Relaxed structures from a DFT study of As on O's site in Ga2O3 (C2/m)

They can include metastable forms and reference structures, such as a clean host or a free molecule. Learned potentials proposed many of the starting structures, and made any amorphous part.

A periodic cell (AsGa68O101, charge +1), relaxed in HSE06:
170
Lattice="-3.3664 -4.563 -11.2802 -1.3865 -12.168 5.6401 -10.8923 6.084 -5.6401" pbc="T T T"
Ga -13.55 1.513 -15.258
O -13.074 -4.582 -13.495
O -13.109 -1.525 -13.488
O -13.072 1.526 -13.484
Ga -10.204 -3.094 -12.95
Ga -10.21 -0.113 -12.962
O -9.201 -1.594 -12.653
O -9.209 -4.596 -12.645
Ga -13.434 -6.092 -12.331
Ga -13.414 -3.06 -12.337
Ga -13.419 0.002 -12.32
O -11.545 -3.054 -11.652
O -11.546 -0.02 -11.65
O -11.544 -6.107 -11.629
O -5.402 -4.577 -11.645
O -13.604 -7.615 -10.912
O -7.46 -6.095 -10.917
O -13.599 -4.564 -10.932
O -7.458 -3.065 -10.909
O -13.603 -1.52 -10.925
Ga -11.715 -10.676 -10.261
Ga -11.719 -4.538 -10.256
Ga -11.739 -7.607 -10.222
Ga -5.562 -6.086 -10.229
Ga -5.559 -3.049 -10.232
Ga -11.718 -1.507 -10.24
Ga -11.729 1.525 -10.222
O -3.643 -6.091 -9.923
O -9.811 -4.555 -9.91
O -9.807 -1.527 -9.911
O -9.797 1.519 -9.932
O -9.835 -7.607 -9.709
Ga -8.811 -9.151 -9.645
Ga -8.812 -6.061 -9.649
Ga -8.806 -3.04 -9.616
Ga -8.812 -0.015 -9.632
O -12.08 -12.196 -9.092
O -12.115 -9.171 -9.106
O -5.894 -7.607 -9.059
O -12.117 -6.043 -9.102
O -5.885 -4.567 -9.084
O -12.078 -3.013 -9.087
O -5.901 -1.532 -9.076
O -12.057 0.02 -9.076
O -11.975 3.084 -9.077
O -8.22 -9.224 -7.904
O -8.223 -5.99 -7.905
O -8.347 0.022 -7.857
O -8.336 -12.198 -7.839
O -8.341 -3.016 -7.842
Ga -5.446 -13.69 -7.294
Ga -5.442 -10.666 -7.304
Ga -11.774 -9.367 -7.333
Ga -5.303 -7.61 -7.322
Ga -11.776 -5.846 -7.33
Ga -5.467 -4.562 -7.306
Ga -11.613 -2.932 -7.314
Ga -5.475 -1.52 -7.301
Ga -11.604 0.05 -7.3
Ga -11.585 3.067 -7.282
O -10.614 -10.771 -7.052
O -10.58 4.575 -7.053
O -4.445 -12.181 -7.019
O -4.42 -9.163 -7.017
O -4.425 -6.052 -7.019
O -10.622 -4.439 -7.049
O -4.485 -3.039 -7.011
O -10.599 -1.45 -7.016
O -10.6 1.551 -7.017
Ga -8.274 -7.608 -6.934
Ga -8.674 -13.716 -6.676
Ga -8.681 -10.695 -6.665
Ga -8.693 -4.521 -6.666
Ga -2.611 -3.055 -6.684
Ga -8.689 -1.496 -6.689
Ga -8.694 1.524 -6.686
As -10.539 -7.605 -6.541
O -6.783 -13.713 -5.996
O -6.755 -10.696 -5.996
O -13.044 -9.173 -5.968
O -6.677 -7.609 -6.02
O -13.048 -6.027 -5.968
O -6.771 -4.526 -5.993
O -6.803 -1.5 -5.998
O -6.809 1.538 -6.005
O -8.842 -12.214 -5.273
O -2.733 -4.576 -5.262
O -8.853 -3.001 -5.274
O -2.78 -1.514 -5.258
O -8.855 0.014 -5.282
O -8.853 3.042 -5.296
O -8.75 -9.312 -5.224
O -8.759 -5.901 -5.219
O -10.966 -7.604 -4.684
Ga -6.939 -12.186 -4.591
Ga -6.921 -9.175 -4.563
Ga -13.243 -7.597 -4.614
Ga -6.935 -6.043 -4.557
Ga -6.967 -3.033 -4.594
Ga -6.979 0 -4.59
Ga -6.964 3.028 -4.603
O -5.029 -15.22 -4.265
O -5.024 -12.179 -4.258
O -5.023 -9.134 -4.265
O -5.041 -6.092 -4.261
O -11.189 -4.556 -4.29
O -11.191 -1.514 -4.278
O -5.073 0.019 -4.253
O -11.179 1.524 -4.271
O -5.061 -3.042 -4.249
Ga -4.049 -13.7 -3.962
Ga -4.037 -10.658 -3.981
Ga -10.091 -9.215 -3.987
Ga -4.04 -7.609 -3.978
Ga -10.1 -5.991 -3.981
Ga -4.072 -4.562 -3.973
Ga -10.204 -3.026 -3.985
Ga -4.118 -1.509 -3.955
Ga -10.197 0 -3.981
Ga -10.18 3.037 -3.986
O -7.294 -7.61 -3.458
O -7.261 -10.681 -3.41
O -7.266 -4.532 -3.399
O -7.294 -1.522 -3.427
O -7.319 1.515 -3.436
O -3.614 -13.689 -2.178
O -3.59 -10.645 -2.197
O -9.756 -9.102 -2.22
O -3.593 -7.601 -2.201
O -9.753 -6.097 -2.216
O -3.596 -4.554 -2.204
O -9.734 -3.054 -2.21
O -3.589 -1.525 -2.203
O -3.576 1.501 -2.202
Ga -6.835 -7.601 -1.676
Ga -6.845 -1.541 -1.655
Ga -6.839 -10.643 -1.639
Ga -6.825 -4.557 -1.632
O -5.851 -9.119 -1.372
O -5.846 -6.085 -1.368
O -11.982 -4.563 -1.375
O -5.874 -12.171 -1.346
O -5.852 -3.04 -1.284
Ga -3.998 -12.152 -1.043
Ga -3.943 -9.115 -1.037
Ga -10.075 -7.603 -1.032
Ga -3.933 -6.081 -1.048
Ga -10.077 -4.558 -1.038
Ga -3.926 -3.041 -1.043
Ga -3.928 -0.008 -1.04
O -2.055 -9.101 -0.365
O -8.184 -7.602 -0.382
O -2.052 -6.064 -0.366
O -8.18 -4.563 -0.352
O -2.038 -3.035 -0.357
O -10.242 -6.097 0.342
O -4.13 -10.616 0.382
O -4.102 -7.59 0.371
O -4.099 -4.55 0.361
Ga -2.212 -7.602 1.048
Ga -2.231 -10.63 1.059
Ga -2.202 -4.567 1.052
O -6.448 -9.117 1.381
O -6.444 -6.093 1.37
Ga -5.464 -10.634 1.677
Ga -5.442 -7.608 1.671
O -2.469 -12.194 2.201
O -2.543 -9.126 2.211
O -2.524 -6.088 2.201
Ga -2.076 -12.162 3.995

A periodic cell (AsGa68O101, charge -1), relaxed in HSE06:
170
Lattice="-3.3664 -4.563 -11.2802 -1.3865 -12.168 5.6401 -10.8923 6.084 -5.6401" pbc="T T T"
Ga -13.571 1.527 -15.257
O -13.113 -4.557 -13.486
O -13.11 -1.519 -13.494
O -13.101 1.517 -13.488
Ga -10.216 -3.058 -12.941
Ga -10.219 -0.019 -12.931
O -9.227 -1.539 -12.649
Ga -13.439 -6.078 -12.334
Ga -13.477 -3.026 -12.339
Ga -13.465 -0.002 -12.332
O -11.547 -6.079 -11.667
O -5.385 -4.546 -11.693
O -11.576 -3.03 -11.666
O -11.568 -0.006 -11.644
O -7.425 -6.078 -11.087
O -13.591 -7.592 -10.92
O -13.603 -4.567 -10.922
O -7.458 -3.043 -10.922
O -13.613 -1.522 -10.912
Ga -5.537 -6.083 -10.274
Ga -11.733 -4.548 -10.255
Ga -5.533 -3.016 -10.27
Ga -11.714 -10.652 -10.217
Ga -11.728 -7.616 -10.236
Ga -11.722 -1.518 -10.247
Ga -11.727 1.521 -10.245
O -9.833 -7.646 -10.003
O -3.621 -6.084 -9.964
O -9.835 -4.522 -10.02
Ga -8.863 -6.084 -9.888
O -9.808 -1.521 -9.919
O -9.812 1.519 -9.909
Ga -8.795 -9.12 -9.597
Ga -8.805 -3.044 -9.616
Ga -8.824 -0.002 -9.622
O -5.744 -4.517 -9.151
O -12.057 -12.177 -9.062
O -12.066 -9.133 -9.068
O -5.737 -7.648 -9.146
O -12.033 -6.08 -9.085
O -12.065 -3.032 -9.082
O -5.887 -1.508 -9.087
O -12.06 0.003 -9.082
O -12.051 3.045 -9.096
As -7.757 -6.09 -7.919
O -8.349 0.043 -7.855
O -8.355 -12.213 -7.836
O -8.358 -9.239 -7.824
O -8.361 -2.933 -7.845
Ga -5.443 -13.682 -7.301
Ga -5.455 -10.63 -7.288
Ga -11.612 -9.152 -7.297
Ga -5.534 -7.558 -7.295
Ga -11.573 -6.084 -7.307
Ga -5.531 -4.608 -7.302
Ga -11.61 -3.016 -7.308
Ga -5.448 -1.538 -7.306
Ga -11.597 0.017 -7.31
Ga -11.576 3.053 -7.33
O -4.461 -12.16 -7.008
O -10.62 -10.671 -6.995
O -4.492 -9.098 -7.009
O -10.634 -7.631 -6.999
O -4.457 -6.083 -6.989
O -10.634 -4.536 -7.004
O -4.485 -3.07 -7.023
O -10.615 -1.5 -7.009
O -10.597 1.529 -7.036
O -10.587 4.567 -7.037
Ga -8.699 -13.717 -6.672
Ga -8.691 -10.71 -6.67
Ga -2.578 -3.056 -6.699
Ga -8.683 -1.461 -6.691
Ga -8.688 1.543 -6.684
Ga -8.727 -7.725 -6.581
Ga -8.726 -4.446 -6.599
O -6.788 -13.69 -6.009
O -6.792 -10.685 -5.983
O -12.953 -9.141 -6.007
O -12.924 -6.087 -6.011
O -6.787 -1.486 -6.006
O -6.791 1.53 -6.003
O -6.706 -7.705 -5.82
O -6.706 -4.47 -5.83
O -8.857 -12.183 -5.268
O -2.721 -4.56 -5.278
O -8.861 -3.018 -5.26
O -2.7 -1.515 -5.311
O -8.844 0.004 -5.288
O -8.848 3.037 -5.274
O -8.863 -9.16 -5.244
O -8.842 -6.092 -5.144
Ga -6.942 -12.161 -4.592
Ga -13.093 -7.609 -4.616
Ga -6.925 -3.044 -4.551
Ga -6.943 0.004 -4.615
Ga -6.963 3.041 -4.581
Ga -6.92 -9.127 -4.532
Ga -6.974 -6.086 -4.52
O -5 -15.186 -4.311
O -5.024 -12.164 -4.261
O -11.191 -7.612 -4.26
O -11.187 -4.571 -4.258
O -11.18 -1.531 -4.266
O -5.035 0.017 -4.288
O -11.145 1.489 -4.315
O -5.008 -9.149 -4.198
O -5.047 -6.086 -4.207
O -5.015 -3.013 -4.23
Ga -4.035 -13.68 -3.979
Ga -4.024 -10.659 -3.96
Ga -10.213 -9.132 -3.958
Ga -4.054 -7.604 -3.964
Ga -4.066 -4.559 -3.986
Ga -10.204 -3.053 -3.966
Ga -4.032 -1.496 -4.019
Ga -10.179 -0.019 -3.984
Ga -10.212 3.03 -3.984
Ga -10.206 -6.093 -3.926
O -7.307 -1.51 -3.45
O -7.286 -10.652 -3.418
O -7.301 -7.62 -3.352
O -7.302 -4.547 -3.361
O -7.298 1.513 -3.441
O -3.528 -1.507 -2.278
O -3.585 -13.698 -2.209
O -3.565 -10.655 -2.188
O -9.736 -9.113 -2.194
O -3.589 -7.602 -2.184
O -9.75 -6.086 -2.161
O -3.587 -4.572 -2.21
O -9.738 -3.041 -2.199
O -3.588 1.527 -2.221
Ga -6.839 -1.52 -1.685
Ga -6.824 -10.657 -1.646
Ga -6.821 -7.608 -1.603
Ga -6.819 -4.554 -1.608
O -5.836 -12.179 -1.376
O -11.976 -4.554 -1.388
O -5.825 -3.023 -1.387
O -5.834 -0.006 -1.417
O -5.836 -9.139 -1.337
O -5.84 -6.082 -1.321
Ga -3.921 -12.177 -1.052
Ga -3.89 -3.027 -1.111
Ga -3.895 -0.008 -1.107
Ga -3.926 -9.125 -1.037
Ga -10.073 -7.602 -1.017
Ga -3.933 -6.075 -1.028
Ga -10.07 -4.563 -1.032
O -2.045 -9.116 -0.354
O -2.04 -6.084 -0.364
O -8.193 -4.573 -0.351
O -2.023 -3.046 -0.412
O -8.181 -7.609 -0.331
O -4.088 -10.647 0.365
O -4.095 -7.605 0.383
O -10.232 -6.085 0.381
O -4.086 -4.559 0.374
Ga -2.199 -10.65 1.039
Ga -2.176 -4.59 1.02
Ga -2.206 -7.611 1.061
O -6.435 -9.118 1.376
O -6.435 -6.081 1.388
Ga -5.438 -10.631 1.649
Ga -5.445 -7.598 1.673
O -2.534 -12.17 2.184
O -2.538 -9.133 2.208
O -2.526 -6.096 2.209
Ga -2.062 -12.163 3.953

A periodic cell (AsGa68O101, charge +1), relaxed in DD-r2SCAN (26.5% exact exchange):
170
Lattice="-3.3153 -4.5262 -11.2031 -1.3831 -12.0698 5.6015 -10.7797 6.0349 -5.6015" pbc="T T T"
Ga -13.39 1.502 -15.154
O -12.919 -4.543 -13.404
O -12.954 -1.511 -13.397
O -12.916 1.517 -13.392
Ga -10.09 -3.07 -12.864
Ga -10.097 -0.114 -12.875
O -9.098 -4.559 -12.563
O -9.089 -1.582 -12.572
Ga -13.266 -3.034 -12.253
Ga -13.285 -6.042 -12.249
Ga -13.271 0.004 -12.237
O -5.33 -4.539 -11.561
O -11.413 -3.028 -11.571
O -11.414 -0.018 -11.568
O -11.412 -6.057 -11.549
O -13.455 -4.526 -10.864
O -13.458 -1.507 -10.856
O -13.461 -7.553 -10.845
O -7.374 -6.046 -10.845
O -7.372 -3.039 -10.84
Ga -11.59 -10.59 -10.196
Ga -11.613 -7.545 -10.155
Ga -5.495 -6.036 -10.159
Ga -11.592 -4.501 -10.19
Ga -5.491 -3.023 -10.163
Ga -11.591 -1.496 -10.172
Ga -11.603 1.511 -10.153
O -3.594 -6.04 -9.852
O -9.69 1.508 -9.865
O -9.704 -4.518 -9.84
O -9.7 -1.514 -9.842
Ga -8.708 -9.076 -9.578
O -9.729 -7.545 -9.645
Ga -8.709 -6.012 -9.581
Ga -8.702 -3.015 -9.551
Ga -8.708 -0.013 -9.568
O -11.998 -9.097 -9.05
O -11.96 -12.095 -9.03
O -5.831 -7.544 -8.995
O -12 -5.993 -9.046
O -5.824 -4.529 -9.023
O -11.957 -2.99 -9.027
O -5.84 -1.518 -9.016
O -11.936 0.018 -9.015
O -11.854 3.059 -9.015
O -8.236 -12.098 -7.788
O -8.123 -9.147 -7.848
O -8.126 -5.943 -7.849
O -8.242 -2.991 -7.791
O -8.248 0.023 -7.806
Ga -5.384 -10.579 -7.256
Ga -11.667 -9.299 -7.29
Ga -5.248 -7.547 -7.27
Ga -11.669 -5.791 -7.287
Ga -5.41 -4.524 -7.258
Ga -11.497 -2.905 -7.266
Ga -5.418 -1.507 -7.254
Ga -11.488 0.05 -7.251
Ga -5.388 -13.578 -7.245
Ga -11.471 3.042 -7.234
O -4.39 -12.081 -6.975
O -10.502 -10.684 -7.009
O -4.366 -9.088 -6.974
O -4.37 -6.001 -6.975
O -10.51 -4.402 -7.007
O -4.431 -3.013 -6.967
O -10.485 -1.438 -6.973
O -10.487 1.539 -6.973
O -10.469 4.539 -7.007
Ga -8.194 -7.546 -6.875
Ga -8.578 -13.604 -6.632
Ga -8.588 -10.608 -6.622
Ga -8.601 -4.484 -6.623
Ga -2.576 -3.028 -6.635
Ga -8.594 -1.483 -6.644
Ga -8.6 1.513 -6.643
As -10.446 -7.544 -6.514
O -6.707 -13.601 -5.953
O -6.679 -10.609 -5.952
O -6.603 -7.547 -5.973
O -6.728 -1.487 -5.955
O -6.733 1.526 -5.962
O -12.91 -9.1 -5.924
O -12.914 -5.976 -5.924
O -6.695 -4.488 -5.949
O -8.766 0.015 -5.251
O -8.764 3.019 -5.265
O -8.753 -12.113 -5.243
O -8.661 -9.23 -5.194
O -8.67 -5.859 -5.189
O -2.702 -4.54 -5.23
O -8.764 -2.978 -5.244
O -2.745 -1.502 -5.226
O -10.869 -7.543 -4.661
Ga -6.868 -12.086 -4.562
Ga -13.1 -7.536 -4.586
Ga -6.896 -3.008 -4.565
Ga -6.907 0.001 -4.562
Ga -6.894 3.004 -4.574
Ga -6.848 -9.099 -4.535
Ga -6.863 -5.995 -4.529
O -11.079 -4.52 -4.261
O -4.977 -15.097 -4.234
O -4.972 -12.08 -4.226
O -4.969 -9.06 -4.233
O -4.987 -6.043 -4.229
O -5.008 -3.016 -4.218
O -11.08 -1.501 -4.248
O -5.02 0.02 -4.223
O -11.069 1.512 -4.24
Ga -3.985 -10.572 -3.955
Ga -9.99 -9.135 -3.963
Ga -3.989 -7.547 -3.951
Ga -9.999 -5.947 -3.958
Ga -10.098 -3.001 -3.96
Ga -10.09 0.001 -3.955
Ga -10.073 3.014 -3.96
Ga -3.998 -13.588 -3.936
Ga -4.023 -4.525 -3.946
Ga -4.065 -1.496 -3.929
O -7.195 -10.593 -3.388
O -7.227 -7.548 -3.434
O -7.199 -4.496 -3.377
O -7.229 -1.509 -3.406
O -7.252 1.504 -3.414
O -3.568 -13.578 -2.164
O -3.542 -10.56 -2.183
O -9.656 -9.027 -2.209
O -3.546 -7.539 -2.187
O -9.653 -6.048 -2.205
O -3.549 -4.516 -2.189
O -9.632 -3.029 -2.198
O -3.543 -1.513 -2.189
O -3.53 1.489 -2.189
Ga -6.772 -7.54 -1.666
Ga -6.777 -10.556 -1.63
Ga -6.762 -4.52 -1.624
Ga -6.783 -1.529 -1.648
O -5.791 -9.045 -1.366
O -5.786 -6.036 -1.362
O -11.866 -4.524 -1.37
O -5.816 -12.073 -1.342
O -5.792 -3.016 -1.282
Ga -3.958 -12.055 -1.033
Ga -3.903 -9.041 -1.03
Ga -9.979 -7.541 -1.027
Ga -3.892 -6.032 -1.041
Ga -9.98 -4.522 -1.034
Ga -3.886 -3.015 -1.035
Ga -3.888 -0.007 -1.032
O -2.033 -9.028 -0.36
O -8.104 -7.541 -0.378
O -2.03 -6.015 -0.36
O -2.017 -3.011 -0.35
O -8.101 -4.526 -0.349
O -10.15 -6.048 0.333
O -4.096 -10.529 0.375
O -4.068 -7.529 0.363
O -4.064 -4.513 0.357
Ga -2.195 -7.539 1.039
Ga -2.186 -4.529 1.045
Ga -2.214 -10.543 1.051
O -6.393 -9.041 1.373
O -6.389 -6.043 1.362
Ga -5.413 -10.547 1.665
Ga -5.39 -7.546 1.658
O -2.457 -12.095 2.186
O -2.531 -9.051 2.196
O -2.513 -6.038 2.185
Ga -2.07 -12.062 3.967

A periodic cell (AsGa68O101, charge -1), relaxed in DD-r2SCAN (26.5% exact exchange):
170
Lattice="-3.3153 -4.5262 -11.2031 -1.3831 -12.0698 5.6015 -10.7797 6.0349 -5.6015" pbc="T T T"
Ga -13.415 1.515 -15.154
O -12.961 -4.52 -13.394
O -12.961 -1.507 -13.404
O -12.951 1.504 -13.398
Ga -10.104 -3.034 -12.851
Ga -10.108 -0.019 -12.843
O -9.118 -1.526 -12.565
Ga -13.332 -3 -12.255
Ga -13.293 -6.029 -12.25
Ga -13.32 -0.002 -12.248
O -11.418 -6.029 -11.584
O -5.313 -4.509 -11.613
O -11.449 -3.004 -11.584
O -11.44 -0.006 -11.563
O -7.337 -6.029 -11.014
O -13.449 -7.528 -10.85
O -13.462 -4.529 -10.851
O -7.372 -3.021 -10.85
O -13.472 -1.51 -10.842
Ga -11.606 -7.554 -10.167
Ga -5.469 -6.034 -10.206
Ga -11.611 -4.511 -10.185
Ga -5.464 -2.991 -10.203
Ga -11.598 -1.507 -10.178
Ga -11.603 1.507 -10.177
Ga -11.589 -10.564 -10.149
O -9.731 -4.482 -9.955
O -9.728 -7.587 -9.94
O -3.57 -6.036 -9.901
Ga -8.768 -6.034 -9.832
O -9.702 -1.511 -9.849
O -9.706 1.504 -9.839
Ga -8.722 -0.004 -9.555
Ga -8.691 -9.045 -9.531
Ga -8.701 -3.022 -9.549
O -5.661 -7.589 -9.087
O -5.667 -4.479 -9.092
O -11.937 -12.077 -9.001
O -11.947 -9.058 -9.007
O -11.911 -6.03 -9.022
O -11.946 -3.008 -9.019
O -5.825 -1.498 -9.024
O -11.941 0.002 -9.02
O -11.932 3.019 -9.035
As -7.683 -6.041 -7.876
O -8.257 -12.113 -7.783
O -8.259 -9.165 -7.77
O -8.262 -2.909 -7.79
O -8.249 0.041 -7.801
Ga -5.387 -13.571 -7.253
Ga -11.454 -6.035 -7.256
Ga -5.478 -4.573 -7.256
Ga -11.494 -2.992 -7.258
Ga -5.392 -1.528 -7.257
Ga -11.482 0.016 -7.261
Ga -11.459 3.028 -7.283
Ga -5.4 -10.543 -7.24
Ga -11.497 -9.079 -7.248
Ga -5.482 -7.496 -7.249
O -4.409 -12.06 -6.964
O -4.441 -9.023 -6.962
O -10.52 -4.498 -6.954
O -4.433 -3.047 -6.976
O -10.501 -1.488 -6.963
O -10.483 1.516 -6.993
O -10.473 4.53 -6.996
O -10.508 -10.585 -6.95
O -10.52 -7.572 -6.95
O -4.408 -6.034 -6.942
Ga -2.544 -3.032 -6.654
Ga -8.606 -13.605 -6.627
Ga -8.6 -10.623 -6.623
Ga -8.63 -4.412 -6.552
Ga -8.591 -1.45 -6.642
Ga -8.594 1.529 -6.637
Ga -8.631 -7.661 -6.536
O -6.714 -13.579 -5.966
O -12.821 -9.068 -5.964
O -12.791 -6.038 -5.969
O -6.712 -1.475 -5.96
O -6.716 1.517 -5.957
O -6.719 -10.599 -5.938
O -6.639 -7.644 -5.78
O -6.638 -4.433 -5.79
O -2.671 -1.504 -5.278
O -8.754 0.004 -5.255
O -8.769 -12.087 -5.235
O -8.775 -9.089 -5.21
O -2.692 -4.525 -5.246
O -8.773 -2.992 -5.226
O -8.759 3.013 -5.242
O -8.755 -6.043 -5.115
Ga -6.874 -12.064 -4.56
Ga -12.966 -7.549 -4.587
Ga -6.874 0.006 -4.583
Ga -6.893 3.017 -4.55
Ga -6.855 -9.056 -4.502
Ga -6.904 -6.036 -4.49
Ga -6.858 -3.016 -4.521
O -4.946 -15.061 -4.284
O -4.984 0.019 -4.255
O -11.033 1.474 -4.288
O -4.975 -12.066 -4.23
O -4.962 -9.075 -4.166
O -11.083 -7.553 -4.23
O -4.999 -6.037 -4.176
O -11.079 -4.534 -4.227
O -4.968 -2.988 -4.197
O -11.072 -1.52 -4.235
Ga -3.987 -13.568 -3.952
Ga -4.021 -4.522 -3.96
Ga -3.986 -1.484 -3.992
Ga -10.071 -0.021 -3.956
Ga -10.108 3.004 -3.958
Ga -3.979 -10.572 -3.933
Ga -10.108 -9.061 -3.93
Ga -4.009 -7.543 -3.939
Ga -10.103 -6.046 -3.901
Ga -10.098 -3.029 -3.938
O -7.223 -10.569 -3.393
O -7.244 -1.495 -3.426
O -7.233 1.502 -3.415
O -7.237 -7.559 -3.331
O -7.238 -4.509 -3.338
O -3.485 -1.495 -2.263
O -3.543 -13.588 -2.194
O -3.523 -10.569 -2.174
O -9.633 -9.041 -2.179
O -3.547 -7.542 -2.172
O -9.647 -6.038 -2.15
O -3.545 -4.536 -2.197
O -9.636 -3.015 -2.184
O -3.545 1.516 -2.207
Ga -6.779 -1.507 -1.675
Ga -6.764 -10.573 -1.635
Ga -6.761 -7.547 -1.594
Ga -6.758 -4.517 -1.598
O -5.779 -12.083 -1.369
O -11.86 -4.516 -1.384
O -5.767 -2.998 -1.382
O -5.776 -0.007 -1.41
O -5.78 -9.066 -1.331
O -5.783 -6.033 -1.316
Ga -3.851 -3.004 -1.104
Ga -3.856 -0.007 -1.099
Ga -3.883 -12.079 -1.045
Ga -3.889 -9.052 -1.031
Ga -9.976 -7.541 -1.011
Ga -3.894 -6.027 -1.023
Ga -9.974 -4.526 -1.027
O -2.02 -6.037 -0.36
O -2.001 -3.024 -0.409
O -2.025 -9.043 -0.349
O -8.102 -7.547 -0.326
O -8.116 -4.536 -0.347
O -4.055 -10.562 0.357
O -4.062 -7.543 0.375
O -10.14 -6.034 0.372
O -4.052 -4.52 0.367
Ga -2.184 -10.564 1.029
Ga -2.158 -4.554 1.009
Ga -2.191 -7.55 1.051
O -6.381 -9.043 1.369
O -6.38 -6.03 1.38
Ga -5.387 -10.544 1.638
Ga -5.393 -7.535 1.662
O -2.524 -12.073 2.167
O -2.529 -9.06 2.191
O -2.516 -6.047 2.192
Ga -2.055 -12.065 3.923

A periodic cell (AsGa68O101, charge +1), relaxed in r2SCAN:
170
Lattice="-3.3555 -4.5596 -11.2827 -1.3864 -12.1589 5.6413 -10.8701 6.0794 -5.6413" pbc="T T T"
Ga -13.513 1.513 -15.26
O -13.028 -4.577 -13.499
O -13.063 -1.522 -13.492
O -13.027 1.527 -13.488
Ga -10.185 -3.092 -12.958
Ga -10.192 -0.114 -12.97
O -9.185 -4.592 -12.654
O -9.176 -1.593 -12.662
Ga -13.405 -6.087 -12.337
Ga -13.385 -3.056 -12.342
Ga -13.39 0.003 -12.325
O -11.516 -3.05 -11.651
O -11.515 -6.101 -11.628
O -5.386 -4.573 -11.641
O -11.518 -0.019 -11.648
O -13.58 -7.608 -10.925
O -7.446 -6.09 -10.923
O -13.574 -4.559 -10.944
O -7.443 -3.061 -10.919
O -13.577 -1.519 -10.936
Ga -11.692 -10.668 -10.267
Ga -11.695 -4.534 -10.261
Ga -11.717 -7.601 -10.226
Ga -5.55 -6.08 -10.23
Ga -5.545 -3.045 -10.234
Ga -11.694 -1.507 -10.244
Ga -11.706 1.522 -10.225
O -3.633 -6.085 -9.924
O -9.792 -4.552 -9.907
O -9.787 -1.525 -9.91
O -9.778 1.519 -9.934
O -9.821 -7.6 -9.694
Ga -8.787 -9.143 -9.642
Ga -8.788 -6.056 -9.645
Ga -8.781 -3.037 -9.616
Ga -8.788 -0.013 -9.633
O -12.073 -12.185 -9.096
O -12.114 -9.166 -9.115
O -5.897 -7.6 -9.061
O -12.116 -6.036 -9.111
O -5.888 -4.562 -9.088
O -12.07 -3.012 -9.092
O -5.905 -1.53 -9.08
O -12.05 0.018 -9.08
O -11.969 3.08 -9.08
O -8.184 -9.218 -7.903
O -8.187 -5.984 -7.903
O -8.312 0.022 -7.86
O -8.3 -12.188 -7.843
O -8.305 -3.014 -7.845
Ga -5.439 -13.679 -7.3
Ga -5.436 -10.657 -7.31
Ga -11.761 -9.365 -7.344
Ga -5.298 -7.603 -7.326
Ga -11.763 -5.835 -7.34
Ga -5.461 -4.558 -7.311
Ga -11.595 -2.927 -7.32
Ga -5.468 -1.518 -7.307
Ga -11.587 0.05 -7.306
Ga -11.569 3.064 -7.288
O -10.59 -10.763 -7.061
O -10.598 -4.433 -7.059
O -10.557 4.572 -7.069
O -4.434 -12.17 -7.026
O -4.41 -9.156 -7.025
O -4.414 -6.046 -7.027
O -4.475 -3.036 -7.017
O -10.575 -1.448 -7.024
O -10.577 1.55 -7.026
Ga -8.264 -7.602 -6.923
Ga -8.654 -13.705 -6.68
Ga -8.662 -10.686 -6.67
Ga -8.675 -4.517 -6.671
Ga -2.604 -3.05 -6.684
Ga -8.67 -1.495 -6.692
Ga -8.675 1.524 -6.692
As -10.531 -7.599 -6.574
O -6.766 -13.701 -5.993
O -6.739 -10.685 -5.992
O -13.016 -9.17 -5.966
O -6.66 -7.603 -6.012
O -13.021 -6.018 -5.965
O -6.754 -4.523 -5.988
O -6.786 -1.499 -5.994
O -6.792 1.537 -6.003
O -8.827 -12.202 -5.282
O -2.731 -4.574 -5.27
O -8.838 -3.001 -5.283
O -2.771 -1.513 -5.266
O -8.84 0.014 -5.29
O -8.839 3.04 -5.307
O -8.736 -9.293 -5.236
O -8.745 -5.908 -5.23
O -10.968 -7.598 -4.689
Ga -6.926 -12.175 -4.592
Ga -6.907 -9.165 -4.566
Ga -13.202 -7.592 -4.616
Ga -6.921 -6.04 -4.56
Ga -6.953 -3.029 -4.595
Ga -6.965 0.001 -4.593
Ga -6.952 3.027 -4.606
O -5.02 -15.208 -4.262
O -5.016 -12.169 -4.254
O -5.013 -9.127 -4.261
O -5.031 -6.087 -4.257
O -11.17 -4.554 -4.29
O -11.17 -1.513 -4.276
O -5.064 0.019 -4.25
O -11.159 1.523 -4.269
O -5.052 -3.038 -4.243
Ga -4.034 -13.688 -3.96
Ga -4.021 -10.649 -3.98
Ga -10.072 -9.202 -3.991
Ga -4.025 -7.603 -3.977
Ga -10.082 -5.992 -3.985
Ga -4.059 -4.558 -3.971
Ga -10.18 -3.025 -3.985
Ga -4.099 -1.507 -3.954
Ga -10.172 0 -3.981
Ga -10.156 3.036 -3.986
O -7.296 -7.604 -3.459
O -7.265 -10.671 -3.413
O -7.268 -4.529 -3.402
O -7.298 -1.52 -3.43
O -7.322 1.515 -3.439
O -3.59 -13.678 -2.179
O -3.565 -10.637 -2.198
O -9.723 -9.094 -2.225
O -3.568 -7.594 -2.202
O -9.719 -6.093 -2.221
O -3.572 -4.549 -2.203
O -9.7 -3.051 -2.213
O -3.565 -1.524 -2.203
O -3.551 1.5 -2.204
Ga -6.827 -7.595 -1.681
Ga -6.837 -1.539 -1.661
Ga -6.831 -10.634 -1.644
Ga -6.816 -4.553 -1.638
O -5.863 -12.161 -1.353
O -5.839 -9.111 -1.378
O -5.833 -6.08 -1.373
O -11.959 -4.558 -1.382
O -5.84 -3.038 -1.285
Ga -3.99 -12.143 -1.041
Ga -3.935 -9.108 -1.039
Ga -10.057 -7.597 -1.037
Ga -3.925 -6.076 -1.049
Ga -10.059 -4.555 -1.043
Ga -3.918 -3.037 -1.043
Ga -3.92 -0.007 -1.041
O -2.049 -9.094 -0.36
O -8.167 -7.597 -0.379
O -2.045 -6.059 -0.361
O -2.033 -3.033 -0.351
O -8.164 -4.559 -0.349
O -10.229 -6.092 0.332
O -4.128 -10.606 0.375
O -4.099 -7.583 0.364
O -4.096 -4.545 0.358
Ga -2.21 -7.595 1.047
Ga -2.23 -10.621 1.059
Ga -2.2 -4.562 1.053
O -6.441 -9.108 1.385
O -6.437 -6.087 1.375
Ga -5.452 -10.624 1.679
Ga -5.429 -7.601 1.672
O -2.485 -12.182 2.201
O -2.557 -9.117 2.211
O -2.537 -6.083 2.2
Ga -2.082 -12.152 3.992
